Relaxed structures from a DFT study of OH on Se's site in free-standing monolayer InSe

They can include metastable forms and reference structures, such as a clean host or a free molecule. Learned potentials proposed many of the starting structures, and made any amorphous part.

A slab (HIn72OSe71, charge -1), relaxed in r2SCAN+rVV10:
145
Lattice="24.0428 0 0 -12.0214 20.8217 0 0 0 21" pbc="T T F"
Se 19.999 2.288 7.397
Se -1.991 5.865 7.402
Se 16.021 2.322 7.54
Se -0.054 2.351 7.531
Se 14.01 5.782 7.54
Se 18.031 5.787 7.505
Se -4.011 9.295 7.504
Se 0.011 9.274 7.542
Se 16.021 9.257 7.523
Se -6.01 12.742 7.523
Se 14.017 12.722 7.545
Se -1.994 12.75 7.537
Se -8.011 16.202 7.536
Se 2.01 19.674 7.547
Se 6.026 19.663 7.544
Se 3.973 2.308 7.574
Se 7.99 2.32 7.574
Se 12.01 2.322 7.562
Se 1.979 5.748 7.585
Se 5.98 5.777 7.58
Se 9.995 5.78 7.571
Se 3.999 9.234 7.585
Se 7.998 9.242 7.574
Se 12.005 9.247 7.553
Se 2.017 12.738 7.557
Se 6.013 12.718 7.577
Se 10.008 12.714 7.565
Se -4.003 16.211 7.55
Se 0.012 16.21 7.553
Se 4.024 16.204 7.563
Se 8.033 16.201 7.578
Se 12.011 16.187 7.554
Se -10.041 19.686 7.616
Se -6.013 19.669 7.552
Se -2.001 19.677 7.554
Se 10.064 19.681 7.607
In -3.972 6.947 8.739
In 8.007 0.002 8.834
In 12.029 0.006 8.828
In 16.047 0.01 8.812
In 20.049 0.058 8.791
In 9.998 3.463 8.845
In 14.029 3.472 8.825
In 18.085 3.455 8.767
In 21.915 3.562 8.802
In -0.033 6.934 8.809
In 7.982 6.924 8.85
In 12.012 6.93 8.828
In 16.038 6.933 8.791
In -6.012 10.42 8.791
In -2.002 10.422 8.798
In 1.998 10.419 8.834
In 10.005 10.398 8.838
In 14.022 10.401 8.812
In -8.014 13.886 8.805
In -4.006 13.89 8.81
In 0.008 13.893 8.824
In 4.012 13.892 8.841
In 8.016 13.884 8.846
In 12.017 13.876 8.828
In 14.021 17.347 8.816
In -6.014 17.363 8.825
In -1.997 17.364 8.825
In 2.018 17.366 8.829
In 6.027 17.37 8.838
In 4.013 0.011 8.856
In 0 0.125 8.876
In 1.945 3.426 8.938
In 5.962 3.456 8.855
In 3.956 6.906 8.863
In 5.995 10.398 8.853
In 10.035 17.369 8.857
In -3.978 6.944 11.524
In 4.007 0.026 11.639
In 8.013 0.004 11.619
In 12.043 0.01 11.612
In 16.075 0.023 11.596
In 20.116 0.073 11.58
In 5.901 3.45 11.639
In -1.582 3.503 11.579
In 9.997 3.459 11.629
In 14.07 3.469 11.609
In 18.196 3.463 11.557
In 3.925 6.864 11.649
In 7.975 6.915 11.634
In 12.016 6.922 11.613
In 16.046 6.923 11.574
In -0.03 6.967 11.608
In -6.005 10.408 11.573
In -2.007 10.428 11.583
In 2.003 10.425 11.617
In 5.986 10.388 11.638
In 10.003 10.39 11.622
In 14.026 10.389 11.596
In -7.996 13.853 11.589
In -4.004 13.89 11.595
In 0.011 13.897 11.609
In 4.019 13.902 11.625
In 8.017 13.883 11.631
In 12.017 13.858 11.613
In 14.057 17.254 11.591
In -6.01 17.362 11.612
In -1.99 17.366 11.609
In 2.028 17.375 11.614
In 6.046 17.389 11.621
In 10.052 17.369 11.641
In 1.409 3.348 11.724
In -11.927 20.807 11.677
Se 16.123 2.344 12.838
Se 3.845 2.35 12.832
Se 20.264 2.387 12.797
Se 18.067 5.785 12.816
Se -4.011 9.261 12.836
O 0.656 1.631 12.927
Se 7.972 2.316 12.886
Se 12.042 2.324 12.88
Se 1.906 5.735 12.91
Se -2.035 5.837 12.858
Se 5.975 5.767 12.915
Se 10.007 5.779 12.895
Se 14.04 5.787 12.874
Se 3.977 9.224 12.893
Se 8.002 9.238 12.904
Se 12.022 9.242 12.882
Se 16.04 9.24 12.853
Se -0.011 9.294 12.877
Se -5.997 12.711 12.867
Se -2 12.743 12.87
Se 2.013 12.747 12.892
Se 6.009 12.72 12.899
Se 10.017 12.706 12.897
Se 14.036 12.704 12.868
Se -7.979 16.143 12.887
Se -3.996 16.202 12.874
Se 0.019 16.214 12.882
Se 4.035 16.224 12.891
Se 8.035 16.204 12.899
Se 12.038 16.16 12.901
Se -9.946 19.527 12.884
Se -5.999 19.664 12.9
Se -1.986 19.678 12.886
Se 2.042 19.691 12.88
Se 6.077 19.717 12.863
Se 10.056 19.694 12.903
H 1.265 1.293 13.602

A slab (HIn72OSe71, charge -1), relaxed in r2SCAN+rVV10:
145
Lattice="24.0428 0 0 -12.0214 20.8217 0 0 0 21" pbc="T T F"
Se 20.006 2.298 7.492
Se -1.99 5.868 7.49
Se -0.06 2.335 7.622
Se 12.008 2.324 7.644
Se 16.023 2.326 7.624
Se 14.009 5.782 7.619
Se 18.031 5.789 7.586
Se 12.003 9.244 7.628
Se -4.009 9.298 7.582
Se 0.012 9.275 7.626
Se 16.021 9.256 7.598
Se -6.006 12.742 7.595
Se 2.018 12.741 7.636
Se 10.007 12.71 7.637
Se 14.019 12.719 7.616
Se -1.991 12.753 7.616
Se -8.003 16.198 7.606
Se -4.001 16.214 7.629
Se 0.015 16.214 7.632
Se 4.026 16.207 7.641
Se 12.014 16.182 7.626
Se -6.017 19.674 7.64
Se -2.001 19.681 7.636
Se 2.013 19.678 7.628
Se 6.029 19.669 7.624
Se 3.963 2.306 7.678
Se 7.985 2.32 7.655
Se 1.974 5.74 7.688
Se 5.975 5.774 7.66
Se 9.991 5.778 7.65
Se 3.996 9.231 7.667
Se 7.995 9.239 7.652
Se 6.012 12.717 7.654
Se 8.032 16.198 7.653
Se -10.028 19.675 7.683
Se 10.065 19.674 7.675
In -3.975 6.954 8.82
In 8.006 0.004 8.918
In 12.029 0.008 8.909
In 16.049 0.013 8.894
In 0.011 0.094 8.95
In 20.058 0.055 8.866
In 5.962 3.459 8.947
In 9.993 3.462 8.926
In 14.027 3.473 8.907
In 18.082 3.461 8.853
In 21.924 3.569 8.886
In -0.035 6.94 8.902
In 7.977 6.921 8.929
In 12.008 6.929 8.906
In 16.035 6.935 8.87
In -6.013 10.423 8.865
In -2.001 10.426 8.878
In 1.999 10.422 8.916
In 5.994 10.397 8.931
In 10.002 10.396 8.913
In 14.02 10.4 8.885
In -8.011 13.883 8.875
In -4.005 13.892 8.887
In 0.011 13.897 8.903
In 4.014 13.895 8.919
In 8.016 13.881 8.921
In 12.017 13.872 8.899
In 14.028 17.337 8.889
In -6.014 17.363 8.905
In -1.995 17.367 8.905
In 2.02 17.369 8.908
In 6.03 17.372 8.915
In 10.037 17.363 8.929
In 4.008 0.003 8.957
In 1.931 3.416 9.029
In 3.959 6.906 8.951
In 18.187 3.472 11.643
In -3.992 6.967 11.604
In -6.01 10.416 11.647
In 3.993 0.024 11.745
In 8.011 0.006 11.703
In 12.044 0.012 11.694
In 16.079 0.027 11.678
In 20.124 0.082 11.653
In 5.877 3.442 11.731
In 9.986 3.459 11.71
In 14.064 3.471 11.691
In -1.591 3.569 11.66
In 3.927 6.871 11.737
In 7.967 6.913 11.714
In 12.009 6.923 11.69
In 16.038 6.928 11.652
In -0.032 6.983 11.7
In -2.008 10.436 11.664
In 2.005 10.434 11.698
In 5.985 10.391 11.716
In 10 10.389 11.697
In 14.022 10.389 11.669
In -7.995 13.85 11.658
In -4.004 13.894 11.672
In 0.014 13.903 11.688
In 4.022 13.909 11.703
In 8.018 13.883 11.706
In 12.017 13.854 11.683
In 14.072 17.251 11.663
In -6.009 17.363 11.691
In -1.988 17.37 11.689
In 2.031 17.379 11.693
In 6.051 17.394 11.698
In 10.056 17.358 11.714
In -11.886 20.732 11.747
In 1.414 3.344 11.81
Se 16.118 2.348 12.922
Se 3.822 2.352 12.922
Se 20.266 2.398 12.87
Se 18.061 5.795 12.897
Se 16.037 9.245 12.928
Se -4.018 9.279 12.917
Se -5.997 12.715 12.944
Se 14.036 12.704 12.94
Se -1.999 12.751 12.948
Se 6.088 19.725 12.939
O 0.719 1.552 12.975
Se 7.963 2.318 12.969
Se 12.036 2.327 12.961
Se 1.903 5.744 12.992
Se 5.971 5.767 13.001
Se 10.002 5.779 12.974
Se 14.035 5.79 12.953
Se -2.053 5.882 12.954
Se 3.978 9.233 12.976
Se 8 9.238 12.981
Se 12.019 9.243 12.958
Se -0.01 9.311 12.962
Se 6.011 12.724 12.976
Se 10.017 12.704 12.971
Se 2.016 12.756 12.972
Se -7.972 16.131 12.963
Se -3.993 16.204 12.952
Se 0.022 16.22 12.961
Se 4.04 16.231 12.969
Se 8.037 16.204 12.976
Se 12.044 16.155 12.969
Se -9.934 19.494 12.986
Se -5.998 19.663 12.984
Se -1.985 19.68 12.967
Se 2.045 19.696 12.96
Se 10.061 19.691 12.973
H -0.024 1.862 13.51

A slab (HIn72OSe71, charge -1), relaxed in HSE06:
145
Lattice="24.2335 0 0 -12.1167 20.9868 0 0 0 21" pbc="T T F"
Se 20.165 2.315 7.519
Se -2.009 5.913 7.513
Se -0.061 2.329 7.631
Se 16.15 2.34 7.643
Se 14.117 5.823 7.639
Se 18.172 5.832 7.605
Se 0.009 9.347 7.646
Se 12.095 9.311 7.646
Se 16.146 9.325 7.615
Se -4.041 9.369 7.599
Se -6.053 12.84 7.612
Se 14.129 12.814 7.631
Se -2.009 12.853 7.635
Se -8.063 16.319 7.625
Se 12.109 16.304 7.642
Se 2.027 19.832 7.65
Se 6.075 19.822 7.642
Se 3.991 2.32 7.712
Se 8.044 2.334 7.684
Se 12.1 2.338 7.667
Se 1.984 5.784 7.711
Se 6.018 5.813 7.689
Se 10.066 5.818 7.673
Se 4.024 9.299 7.688
Se 8.054 9.305 7.672
Se 2.031 12.839 7.654
Se 6.055 12.812 7.67
Se 10.084 12.805 7.652
Se -4.033 16.341 7.65
Se 0.012 16.342 7.653
Se 4.055 16.333 7.658
Se 8.091 16.319 7.665
Se -10.1 19.817 7.691
Se -6.066 19.827 7.668
Se -2.02 19.835 7.661
Se 10.137 19.819 7.682
In -4.011 7.008 8.818
In 8.067 0.001 8.926
In 12.123 0.005 8.912
In 16.175 0.01 8.893
In 20.217 0.047 8.864
In 0.011 0.067 8.934
In 10.07 3.485 8.93
In 14.137 3.496 8.906
In 18.222 3.486 8.854
In 22.112 3.587 8.885
In -0.039 6.996 8.905
In 8.037 6.971 8.932
In 12.1 6.979 8.904
In 16.159 6.987 8.866
In -6.063 10.502 8.859
In -2.019 10.508 8.876
In 2.013 10.503 8.914
In 6.038 10.475 8.929
In 10.079 10.473 8.909
In 14.129 10.478 8.88
In -8.076 13.986 8.871
In -4.038 14.001 8.884
In 0.009 14.006 8.9
In 4.044 14.002 8.914
In 8.077 13.985 8.914
In 12.111 13.975 8.892
In -6.062 17.497 8.906
In -2.012 17.502 8.907
In 2.034 17.505 8.906
In 6.076 17.505 8.909
In 10.113 17.492 8.918
In 14.141 17.466 8.884
In 1.93 3.437 9.021
In 6.008 3.481 8.96
In 3.986 6.957 8.956
In -8.084 20.982 8.963
In -4.03 7.03 11.618
In 8.073 0.003 11.726
In 12.139 0.009 11.711
In 16.208 0.025 11.691
In 20.289 0.081 11.665
In 10.065 3.482 11.729
In 14.175 3.494 11.704
In 18.331 3.499 11.658
In -1.611 3.632 11.683
In -0.034 7.041 11.719
In 8.029 6.964 11.731
In 12.104 6.973 11.703
In 16.165 6.98 11.664
In -6.062 10.5 11.655
In -2.026 10.52 11.676
In 2.02 10.518 11.711
In 6.032 10.472 11.727
In 10.078 10.467 11.707
In 14.132 10.468 11.678
In -4.037 14.002 11.683
In 0.013 14.013 11.699
In 4.053 14.017 11.713
In 8.08 13.987 11.713
In 12.112 13.957 11.69
In 16.173 13.955 11.668
In 14.186 17.379 11.674
In -6.056 17.496 11.707
In -2.005 17.505 11.705
In 2.047 17.515 11.705
In 6.098 17.529 11.706
In 10.131 17.483 11.718
In -11.971 20.849 11.742
In 4.023 0.02 11.766
In 1.409 3.38 11.812
In 5.923 3.463 11.757
In 3.956 6.929 11.757
O 0.72 1.545 12.91
Se 3.851 2.364 12.917
Se 16.245 2.363 12.914
Se 20.426 2.416 12.86
Se 14.146 5.832 12.943
Se 18.202 5.841 12.89
Se 12.114 9.312 12.947
Se 16.162 9.316 12.916
Se -4.055 9.36 12.908
Se -6.047 12.814 12.933
Se 14.146 12.799 12.928
Se -2.016 12.852 12.939
Se -4.025 16.328 12.946
Se 6.138 19.876 12.926
Se 8.03 2.332 12.971
Se 12.133 2.342 12.955
Se 1.916 5.795 12.987
Se 6.016 5.811 12.996
Se 10.081 5.822 12.968
Se -2.077 5.954 12.959
Se 4.009 9.311 12.97
Se 8.062 9.31 12.971
Se -0.011 9.39 12.954
Se 6.058 12.823 12.965
Se 10.095 12.801 12.957
Se 2.031 12.858 12.962
Se -8.035 16.252 12.954
Se 0.023 16.346 12.954
Se 8.098 16.325 12.962
Se 12.137 16.276 12.953
Se 4.072 16.357 12.957
Se -10.007 19.632 12.985
Se -6.046 19.812 12.981
Se -1.999 19.832 12.964
Se 2.063 19.848 12.952
Se 10.143 19.832 12.957
H 0.009 1.837 13.487

A slab (HIn72OSe71, charge -2, net moment 1 μB), relaxed in r2SCAN+rVV10:
145
Lattice="24.0428 0 0 -12.0214 20.8217 0 0 0 21" pbc="T T F"
Se 19.974 2.264 7.411
Se -2 5.827 7.402
Se -0.069 2.344 7.549
Se 8.006 2.308 7.547
Se 12.005 2.305 7.533
Se 15.989 2.296 7.513
Se 14.019 5.79 7.534
Se 18.03 5.782 7.515
Se 1.987 19.644 7.549
Se 3.971 2.325 7.631
Se 2.012 5.736 7.619
Se 6.012 5.796 7.567
Se 10.016 5.792 7.557
Se 0.01 9.24 7.56
Se 4.011 9.235 7.591
Se -4.019 9.258 7.552
Se 8.019 9.268 7.578
Se 12.02 9.273 7.566
Se 16.023 9.267 7.551
Se -6.025 12.729 7.575
Se -2.007 12.712 7.56
Se 2.006 12.704 7.578
Se 6.018 12.726 7.592
Se 10.02 12.746 7.588
Se 14.016 12.748 7.583
Se -8.033 16.213 7.587
Se -4.017 16.186 7.567
Se -0.007 16.175 7.567
Se 4.004 16.176 7.571
Se 8.028 16.213 7.599
Se 12.012 16.227 7.592
Se 6.003 19.647 7.56
Se -10.034 19.701 7.585
Se -6.017 19.666 7.563
Se -2.017 19.654 7.562
Se 10.038 19.708 7.597
In 18.041 3.435 8.747
In 8.002 -0.002 8.838
In 20.028 0.036 8.826
In 6.01 3.476 8.828
In 10.012 3.467 8.815
In 14.014 3.468 8.8
In 21.888 3.542 8.815
In -3.967 6.903 8.776
In -0.044 6.898 8.804
In 8.016 6.948 8.842
In 12.028 6.948 8.825
In 16.04 6.936 8.802
In -2.003 10.39 8.826
In 14.029 10.425 8.841
In 18.032 10.406 8.839
In -4.008 13.871 8.841
In -0.006 13.861 8.843
In -2.011 17.339 8.838
In 1.998 17.338 8.837
In -6.016 17.358 8.846
In 6.002 17.352 8.85
In -0.007 20.817 8.822
In 3.997 20.815 8.811
In 1.891 3.411 8.89
In 4.001 6.918 8.872
In 1.998 10.387 8.855
In 6.009 10.408 8.861
In 10.022 10.429 8.852
In -8.019 13.901 8.858
In 4.002 13.871 8.857
In 8.018 13.901 8.868
In 12.02 13.919 8.863
In -10.031 17.402 8.868
In 10.022 17.415 8.874
In -8.022 20.811 8.87
In 0.008 0.073 8.951
In 18.046 3.443 11.534
In 19.996 0.013 11.629
In 22.215 3.086 11.588
In 6.11 3.493 11.606
In 10.05 3.47 11.602
In 14.03 3.469 11.585
In -3.913 6.791 11.569
In -0.026 6.83 11.597
In 12.041 6.95 11.612
In 16.052 6.934 11.589
In 8.033 6.955 11.631
In -5.985 10.369 11.626
In -1.999 10.357 11.614
In 1.989 10.36 11.641
In 10.029 10.435 11.64
In 14.038 10.425 11.629
In -0.007 13.846 11.632
In -8.015 13.905 11.646
In -4.004 13.855 11.63
In 3.995 13.86 11.645
In -2.01 17.332 11.626
In 1.997 17.333 11.626
In 5.998 17.345 11.635
In -6.014 17.351 11.635
In -4.017 20.814 11.628
In -0.006 20.814 11.61
In 3.989 20.816 11.599
In -0.202 0.586 11.732
In 2.061 3.393 11.694
In 4.01 6.9 11.659
In 6.011 10.408 11.65
In 8.023 13.916 11.656
In 12.023 13.929 11.652
In -10.055 17.462 11.656
In 10.047 17.467 11.664
In -8.04 20.805 11.657
Se 16.022 2.316 12.848
Se -1.951 5.539 12.818
Se 18.05 5.751 12.828
Se -10.138 19.791 12.848
O 0.916 2.084 12.947
Se 4.161 2.32 12.899
Se 8.076 2.309 12.902
Se 12.04 2.31 12.881
Se 19.972 2.316 12.877
Se 1.996 5.733 12.919
Se 6.049 5.785 12.921
Se 10.042 5.784 12.886
Se 14.044 5.78 12.87
Se -3.985 9.146 12.851
Se -0.012 9.165 12.88
Se 4.009 9.229 12.919
Se 16.034 9.237 12.891
Se 8.031 9.263 12.916
Se 12.033 9.259 12.9
Se -6.01 12.698 12.897
Se -2.008 12.675 12.899
Se 1.992 12.683 12.911
Se 6.016 12.729 12.918
Se 10.026 12.744 12.923
Se 14.024 12.737 12.912
Se -8.039 16.232 12.902
Se -4.01 16.172 12.903
Se -0.007 16.168 12.899
Se 3.994 16.177 12.912
Se 8.03 16.241 12.909
Se 12.018 16.238 12.931
Se -6.006 19.655 12.917
Se -2.005 19.652 12.89
Se 1.991 19.654 12.887
Se 5.969 19.655 12.895
Se 10.014 19.78 12.929
H 1.528 1.706 13.598

A slab (HIn72OSe71, charge -2, net moment 1 μB), relaxed in r2SCAN+rVV10:
145
Lattice="24.0428 0 0 -12.0214 20.8217 0 0 0 21" pbc="T T F"
Se 19.969 2.26 7.51
Se -2.006 5.816 7.508
Se 8.014 2.304 7.633
Se 12.007 2.301 7.621
Se 15.987 2.292 7.606
Se 10.018 5.793 7.643
Se 14.019 5.791 7.625
Se 18.027 5.781 7.61
Se -4.022 9.254 7.649
Se 16.021 9.27 7.645
Se 1.985 19.641 7.644
Se 3.988 2.319 7.714
Se -0.055 2.355 7.652
Se 2.019 5.737 7.704
Se 6.017 5.796 7.655
Se 0.007 9.234 7.653
Se 4.013 9.237 7.68
Se 8.021 9.272 7.666
Se 12.02 9.277 7.657
Se -6.029 12.731 7.673
Se -2.011 12.709 7.656
Se 2.002 12.701 7.671
Se 6.018 12.729 7.684
Se 10.021 12.752 7.682
Se 14.015 12.753 7.678
Se -8.039 16.22 7.687
Se -4.022 16.186 7.664
Se -0.01 16.172 7.661
Se 4.002 16.175 7.666
Se 8.029 16.219 7.697
Se 12.011 16.235 7.692
Se 6.003 19.647 7.659
Se -10.038 19.711 7.704
Se -6.024 19.668 7.67
Se -2.019 19.65 7.658
Se 10.043 19.718 7.717
In 18.034 3.436 8.841
In 8.002 -0.001 8.935
In 20.022 0.036 8.934
In 6.023 3.476 8.918
In 10.016 3.468 8.902
In 14.011 3.468 8.89
In 21.888 3.528 8.905
In -3.973 6.902 8.877
In -0.039 6.891 8.894
In 16.037 6.939 8.896
In 8.02 6.951 8.929
In 12.027 6.952 8.914
In -2.005 10.386 8.921
In 1.997 10.383 8.945
In 10.022 10.433 8.943
In 14.028 10.43 8.934
In 18.029 10.407 8.935
In -4.01 13.871 8.938
In -0.009 13.858 8.937
In 3.999 13.868 8.95
In -2.014 17.336 8.934
In 1.994 17.335 8.932
In 5.999 17.349 8.947
In -6.019 17.358 8.948
In -0.01 20.816 8.915
In 3.994 20.813 8.907
In 4.002 -0.002 8.987
In 1.923 3.415 8.981
In 4.007 6.919 8.958
In 6.011 10.41 8.951
In -8.022 13.907 8.956
In 8.017 13.905 8.962
In 12.019 13.926 8.96
In -10.034 17.405 8.979
In 10.023 17.415 8.981
In 0.011 0.091 9.062
In 18.016 3.443 11.628
In 19.982 0.004 11.737
In 22.142 3.061 11.673
In 6.121 3.481 11.695
In 10.055 3.472 11.688
In 14.019 3.47 11.674
In -3.923 6.792 11.67
In -0.027 6.814 11.685
In 4.021 6.904 11.747
In 16.046 6.937 11.682
In 8.036 6.957 11.717
In 12.04 6.954 11.701
In -5.989 10.372 11.722
In -2.001 10.35 11.708
In 1.986 10.351 11.731
In 6.013 10.408 11.74
In 10.028 10.439 11.731
In 14.035 10.431 11.722
In -0.011 13.841 11.726
In -8.02 13.915 11.745
In -4.006 13.854 11.726
In 3.99 13.854 11.738
In 12.022 13.938 11.748
In -2.014 17.328 11.722
In 1.991 17.328 11.721
In 5.99 17.338 11.732
In -6.018 17.351 11.736
In -4.018 20.814 11.725
In -0.01 20.812 11.704
In 3.981 20.812 11.696
In -0.189 0.588 11.841
In 2.155 3.397 11.78
In 8.02 13.916 11.75
In -10.062 17.491 11.765
In 10.04 17.464 11.771
In -8.046 20.819 11.778
Se 16.002 2.313 12.944
Se -1.958 5.527 12.907
Se 18.04 5.75 12.925
Se -3.99 9.147 12.949
O 1.006 2.09 13.018
Se 4.199 2.323 13.021
Se 8.091 2.31 12.995
Se 12.037 2.309 12.973
Se 19.92 2.308 12.989
Se 2.004 5.731 13.007
Se 6.056 5.783 13.004
Se 10.043 5.784 12.974
Se 14.039 5.78 12.96
Se -0.014 9.15 12.969
Se 4.011 9.229 13.009
Se 16.03 9.24 12.985
Se 8.032 9.264 13.005
Se 12.032 9.262 12.991
Se -6.015 12.701 12.992
Se -2.01 12.669 12.994
Se 1.988 12.674 13.003
Se 6.013 12.727 13.01
Se 10.025 12.747 13.016
Se 14.021 12.741 13.008
Se -8.047 16.24 13.001
Se -4.012 16.169 13.001
Se -0.011 16.162 12.994
Se 3.986 16.168 13.007
Se 8.021 16.237 13.01
Se 12.016 16.243 13.034
Se -2.006 19.648 12.986
Se 1.983 19.648 12.982
Se 5.954 19.644 12.997
Se -6.005 19.655 13.017
Se -10.149 19.815 12.959
Se 10.008 19.78 13.029
H 0.333 2.598 13.492

A slab (HIn72OSe71, charge +1), relaxed in HSE06:
145
Lattice="24.2335 0 0 -12.1167 20.9868 0 0 0 21" pbc="T T F"
Se 0.011 2.326 7.622
Se 4.08 2.318 7.814
Se 20.171 2.317 7.811
Se -2.018 5.858 7.812
Se 2.038 5.855 7.812
Se 0.01 9.347 7.85
Se -10.064 19.793 7.814
Se 6.047 19.803 7.85
Se 10.085 19.793 7.812
Se 8.093 2.329 7.89
Se 12.126 2.33 7.904
Se 16.16 2.329 7.889
Se 6.078 5.83 7.88
Se 10.11 5.826 7.909
Se 14.143 5.826 7.909
Se 18.174 5.831 7.878
Se -4.034 9.326 7.889
Se 4.054 9.325 7.89
Se 8.091 9.324 7.908
Se 12.127 9.322 7.916
Se 16.162 9.324 7.909
Se -6.052 12.818 7.904
Se -2.012 12.825 7.887
Se 2.032 12.825 7.886
Se 6.072 12.818 7.904
Se 10.108 12.816 7.908
Se 14.146 12.816 7.909
Se -8.068 16.312 7.89
Se -4.025 16.313 7.887
Se 0.01 16.318 7.89
Se 4.045 16.313 7.886
Se 8.088 16.312 7.89
Se 12.126 16.306 7.879
Se -6.026 19.803 7.85
Se -2.004 19.815 7.887
Se 2.024 19.815 7.887
In 0.01 0.032 8.913
In -1.98 3.475 8.906
In 1.997 3.474 8.913
In 6.073 3.499 9.121
In 18.179 3.499 9.119
In -4.038 6.992 9.119
In 0.011 7.013 9.069
In 4.056 6.99 9.121
In -2.008 10.495 9.131
In 2.028 10.495 9.131
In -4.028 13.986 9.149
In 0.01 13.987 9.143
In 4.048 13.986 9.149
In -10.091 17.476 9.121
In -6.042 17.481 9.131
In -2.008 17.483 9.144
In 2.028 17.483 9.143
In 6.061 17.481 9.131
In 10.111 17.477 9.12
In -8.047 20.97 9.07
In -4.023 20.977 9.131
In 0.01 20.981 9.149
In 4.044 20.977 9.131
In 8.068 20.969 9.069
In 10.109 3.494 9.159
In 14.144 3.494 9.159
In 8.093 6.993 9.157
In 12.127 6.991 9.169
In 16.16 6.994 9.157
In -6.051 10.489 9.159
In 6.071 10.489 9.158
In 10.109 10.487 9.168
In 14.145 10.487 9.169
In -8.069 13.983 9.159
In 8.089 13.983 9.158
In 12.127 13.979 9.157
In 0.01 0.041 11.717
In -1.971 3.47 11.711
In 1.989 3.469 11.718
In 6.035 3.498 11.923
In 18.219 3.499 11.922
In -4.018 6.958 11.922
In 0.01 6.996 11.864
In 4.037 6.958 11.923
In -2.004 10.482 11.93
In 2.025 10.483 11.93
In -4.029 13.985 11.949
In 0.01 13.984 11.944
In 4.049 13.986 11.948
In -10.109 17.509 11.923
In -6.05 17.49 11.931
In -2.011 17.485 11.944
In 2.032 17.485 11.944
In 6.07 17.49 11.93
In 10.129 17.51 11.923
In -8.061 20.978 11.865
In -4.036 20.98 11.931
In 0.01 20.982 11.949
In 4.056 20.98 11.93
In 8.083 20.978 11.864
In 10.096 3.492 11.96
In 14.157 3.492 11.959
In 8.084 6.988 11.958
In 12.127 6.989 11.97
In 16.169 6.988 11.958
In -6.043 10.478 11.959
In 6.063 10.479 11.959
In 10.106 10.489 11.969
In 14.148 10.489 11.97
In -8.073 13.995 11.96
In 8.093 13.995 11.959
In 12.127 13.99 11.958
O 0.009 2.327 12.411
Se 3.916 2.331 13.101
Se 20.339 2.332 13.099
Se -1.947 5.705 13.099
Se 1.967 5.707 13.102
Se -10.158 19.928 13.101
Se 10.178 19.929 13.102
Se 8.04 2.326 13.186
Se 12.127 2.326 13.205
Se 16.214 2.326 13.185
Se 6.043 5.81 13.197
Se 10.098 5.82 13.217
Se 14.156 5.82 13.217
Se 18.211 5.809 13.196
Se -4.004 9.281 13.185
Se 0.01 9.283 13.174
Se 4.025 9.281 13.185
Se 8.08 9.316 13.217
Se 12.127 9.322 13.222
Se 16.174 9.316 13.217
Se -6.048 12.82 13.205
Se -2.008 12.807 13.195
Se 2.029 12.807 13.195
Se 6.068 12.82 13.205
Se 10.109 12.83 13.217
Se 14.145 12.83 13.217
Se -4.04 16.325 13.195
Se 0.01 16.318 13.197
Se 4.06 16.325 13.195
Se 12.127 16.347 13.197
Se -8.091 16.359 13.186
Se 8.111 16.359 13.185
Se -6.081 19.834 13.175
Se -2.021 19.821 13.195
Se 2.042 19.821 13.195
Se 6.102 19.834 13.174
H 0.005 2.328 13.378
